Relaxed structures: I-42d CuGaSe2(110) on I-42d ZnSnP2(110)

1 cell of CuGaSe2(110) on 1 of ZnSnP2(110), with [1-11] along [1-11]; the film is strained by +2.2% and +0.7% in the plane and −1.1% along its normal. The learned potential PET-MAD placed the film on the substrate, for up to three pairs of terminations. DFT then relaxed up to 6 Å on each side of the interface, with the rest of the substrate held and the rest of the film rigid, and the same atoms of each slab alone.

The interface (12 Cu, 12 Ga, 24 P, 24 Se, 12 Sn and 12 Zn atoms), relaxed in r2SCAN+rVV10:
96
Lattice="6.9057 0 0 -2.3148 6.5062 0 0 0 60.48" pbc="T T F"
P 5.887 0.788 7.345
P 1.235 3.892 7.282
Zn -0.829 3.083 7.939
Sn 1.399 6.217 7.906
Zn 2.241 3.29 9.377
P 4.525 3.985 9.433
Sn -2.284 6.495 9.492
P 2.356 0.92 9.603
P 1.199 4.122 11.392
Sn 5.744 3.244 11.508
Zn 1.151 6.502 11.518
P 5.72 0.732 11.591
P 2.25 0.742 13.404
Zn 0 0 13.491
Sn 2.296 3.253 13.491
P 4.646 4.138 13.578
P 5.803 0.884 15.395
Sn 3.453 0 15.482
Zn -1.157 3.253 15.482
P 1.093 3.995 15.569
P 4.546 3.995 17.386
Sn 0 0 17.473
Zn 2.296 3.253 17.473
P 2.351 0.884 17.56
P 1.193 4.138 19.376
Zn 3.453 0 19.463
Sn -1.157 3.253 19.463
P 5.703 0.742 19.55
P 2.25 0.742 21.367
Zn 0 0 21.454
Sn 2.296 3.253 21.454
P 4.646 4.138 21.541
Sn 3.453 0 23.445
P 5.803 0.884 23.358
Zn -1.157 3.253 23.445
P 1.093 3.995 23.532
P 4.544 3.997 25.341
Sn 0 0.002 25.436
Zn 2.298 3.254 25.426
P 2.353 0.887 25.53
P 1.185 4.15 27.32
Zn 3.446 0.01 27.446
Sn 5.739 3.267 27.432
P 5.698 0.753 27.515
Sn 2.362 3.242 29.338
Zn -2.26 6.473 29.338
P 2.285 0.735 29.388
P 4.688 4.131 29.542
Ga 3.391 0.026 31.307
Cu 5.715 3.28 31.308
Se 5.729 0.84 31.387
Se 1.103 4.083 31.476
Se 2.31 0.832 33.347
Se 4.594 4.056 33.327
Ga -2.296 6.499 33.343
Cu 2.326 3.244 33.367
Cu 3.468 0.002 35.286
Se 5.745 0.808 35.308
Ga -1.145 3.252 35.298
Se 1.147 4.094 35.282
Se 2.294 0.812 37.227
Ga 2.301 3.257 37.246
Cu -2.296 6.502 37.244
Se 4.603 4.085 37.265
Ga 3.46 0.004 39.202
Se 5.761 0.832 39.181
Cu -1.141 3.247 39.199
Se 1.135 4.065 39.221
Se 4.59 4.065 41.138
Ga 0.006 0.004 41.157
Se 2.307 0.832 41.176
Cu 2.314 3.249 41.155
Se 5.745 0.811 43.133
Ga -1.15 3.257 43.113
Se 1.151 4.085 43.093
Cu 1.154 6.5 43.11
Se 2.294 0.812 45.05
Ga 2.301 3.257 45.068
Se 4.603 4.085 45.088
Cu -2.296 6.502 45.066
Ga 3.46 0.004 47.025
Se 5.761 0.832 47.004
Cu -1.141 3.247 47.022
Se 1.135 4.065 47.044
Se 2.284 0.837 49
Cu 2.323 3.261 49.008
Se 4.606 4.063 48.951
Ga 4.573 6.502 48.984
Se 5.688 0.82 50.925
Ga -1.088 3.255 50.921
Se 1.158 4.183 50.922
Cu 3.285 0.179 51.097
Ga 2.626 2.892 52.307
Cu -1.9 6.336 52.302
Se 4.665 4.029 52.88
Se 2.341 0.784 53.204

The strained slab of I-42d CuGaSe2(110) alone (12 Cu, 12 Ga and 24 Se atoms), relaxed in r2SCAN+rVV10:
48
Lattice="6.9057 0 0 -2.3148 6.5062 0 0 0 35.84" pbc="T T F"
Se 1.153 4.046 6.855
Se 5.788 0.788 7.173
Cu -0.765 3.087 7.744
Ga 1.439 6.15 7.765
Cu 2.128 3.457 8.946
Ga 0.049 0.015 9.13
Se 2.295 0.952 9.138
Se 4.519 4.082 9.132
Cu 3.461 0.025 11.042
Se 5.747 0.813 11.107
Ga 5.721 3.252 11.078
Se 1.112 4.101 11.055
Cu 0.008 0.005 13.029
Se 2.283 0.822 13.012
Ga 2.29 3.267 13.031
Se 4.591 4.095 13.05
Ga 3.449 0.013 14.987
Se 5.75 0.841 14.967
Cu -1.153 3.257 14.984
Se 1.124 4.074 15.007
Ga 6.9 0.014 16.942
Cu 2.303 3.258 16.94
Se 4.579 4.075 16.923
Se 2.296 0.842 16.962
Cu 3.457 0.004 18.895
Se 5.734 0.821 18.918
Ga -1.162 3.266 18.899
Se 1.14 4.094 18.878
Se 2.283 0.822 20.835
Cu 0.008 0.005 20.852
Ga 2.29 3.267 20.854
Se 4.591 4.095 20.873
Ga 3.449 0.013 22.81
Se 5.75 0.841 22.789
Cu -1.153 3.257 22.807
Se 1.124 4.074 22.829
Se 4.594 4.072 24.736
Ga 6.876 0.005 24.77
Se 2.273 0.846 24.785
Cu 2.312 3.27 24.793
Se 5.676 0.829 26.71
Ga -1.1 3.264 26.706
Se 1.147 4.193 26.708
Cu 3.273 0.188 26.882
Ga 2.614 2.901 28.093
Cu -1.912 6.345 28.087
Se 4.653 4.038 28.666
Se 2.33 0.793 28.989
